Relaxed structures from a DFT study of one Mo atom on free-standing graphene with a trivacancy

They can include metastable forms and reference structures, such as a clean host or a free molecule. Learned potentials proposed many of the starting structures, and made any amorphous part.

A slab (C69Mo, net moment 3 μB), relaxed in r2SCAN+rVV10:
70
Lattice="14.7285 0 0 -7.3642 12.7552 0 0 0 14" pbc="T T F"
C 7.363 9.931 6.741
C 6.204 10.703 6.707
C 8.524 10.701 6.726
C -4.925 8.639 6.85
C 4.921 8.64 6.84
C -4.948 10.071 6.809
C 4.948 10.073 6.797
C 0 1.601 6.912
C -0.002 4.432 6.939
C -2.457 5.83 6.944
C -0.001 5.847 6.927
C 2.455 5.831 6.939
C 4.899 5.792 6.943
C 9.827 5.792 6.949
C -3.687 6.524 6.932
C -1.232 6.548 6.925
C 1.228 6.548 6.922
C 3.684 6.525 6.926
C 6.128 6.479 6.921
C 8.596 6.479 6.927
C -3.692 7.945 6.896
C 3.691 7.946 6.889
C 6.128 7.886 6.874
C 8.598 7.886 6.881
C -1.234 7.966 6.917
C 1.233 7.966 6.914
C 7.362 8.539 6.873
C -2.471 8.666 6.907
C -0.002 8.67 6.925
C 2.468 8.667 6.9
C -2.487 10.089 6.932
C 2.486 10.089 6.928
C -3.727 10.788 6.924
C 3.724 10.788 6.92
C 4.856 0.144 7.024
C 7.362 0.141 7.02
C 9.868 0.145 7.028
C 2.428 1.564 7.034
C 4.887 1.556 7.043
C 7.363 1.554 7.038
C 9.839 1.557 7.048
C 12.298 1.564 7.045
C -1.211 2.309 6.962
C 1.207 2.31 6.955
C 3.659 2.266 7.029
C 6.126 2.255 7.037
C 8.598 2.255 7.04
C 11.065 2.266 7.035
C -1.222 3.721 6.958
C 1.22 3.722 6.954
C 3.668 3.686 6.996
C 6.13 3.669 7.012
C 8.596 3.669 7.015
C 11.058 3.686 7
C -2.455 4.414 6.972
C 2.452 4.415 6.967
C 4.897 4.379 6.986
C 7.362 4.368 6.997
C 9.827 4.379 6.99
C 7.363 5.781 6.951
C 0 10.088 6.953
C -1.244 10.787 6.968
C 1.24 10.788 6.968
C -3.784 12.214 7.021
C -1.253 12.2 7.002
C 1.25 12.2 7.005
C 3.78 12.215 7.028
C 2.326 0.156 7.107
C 12.396 0.156 7.121
Mo 7.365 12.333 7.293

A slab (C69Mo, net moment 3 μB), relaxed in r2SCAN+rVV10:
70
Lattice="14.7285 0 0 -7.3642 12.7552 0 0 0 14" pbc="T T F"
Mo 7.365 12.335 6.713
C 2.326 0.156 6.91
C 12.396 0.155 6.891
C 4.856 0.143 6.999
C 7.362 0.14 7.004
C 9.868 0.144 6.99
C 2.428 1.563 6.993
C 4.887 1.555 6.985
C 7.363 1.553 6.987
C 9.839 1.555 6.972
C 12.298 1.562 6.972
C 3.659 2.264 7.001
C 6.126 2.253 6.99
C 8.597 2.254 6.981
C 11.065 2.265 6.983
C 3.668 3.685 7.035
C 6.13 3.667 7.01
C 8.596 3.667 7
C 11.058 3.685 7.016
C -2.455 4.413 7.047
C 4.897 4.377 7.037
C 7.362 4.366 7.016
C 9.827 4.377 7.021
C -1.244 10.786 7.05
C 1.24 10.786 7.05
C -3.783 12.213 6.995
C -1.253 12.199 7.019
C 1.25 12.199 7.016
C 3.78 12.214 6.985
C 0 1.6 7.11
C -1.211 2.308 7.059
C 1.207 2.309 7.074
C -1.222 3.719 7.067
C 1.22 3.721 7.078
C -0.002 4.43 7.091
C 2.452 4.414 7.065
C -2.457 5.828 7.071
C -0.001 5.846 7.101
C 2.455 5.829 7.089
C 4.899 5.791 7.071
C 7.363 5.78 7.051
C 9.827 5.791 7.055
C -3.687 6.522 7.074
C -1.232 6.546 7.096
C 1.228 6.547 7.106
C 3.684 6.524 7.093
C 6.128 6.478 7.081
C 8.596 6.478 7.07
C -3.692 7.944 7.106
C 3.691 7.945 7.123
C 6.128 7.885 7.12
C 8.598 7.885 7.108
C -1.234 7.964 7.1
C 1.233 7.965 7.109
C 7.362 8.538 7.113
C -4.925 8.637 7.143
C -2.471 8.665 7.103
C -0.002 8.669 7.095
C 2.468 8.665 7.117
C -2.487 10.087 7.079
C 0 10.087 7.065
C 2.486 10.088 7.087
C -3.727 10.786 7.083
C 3.724 10.787 7.089
C 4.922 8.639 7.16
C 7.363 9.929 7.245
C -4.948 10.069 7.186
C 4.948 10.071 7.203
C 6.204 10.702 7.287
C 8.524 10.699 7.265
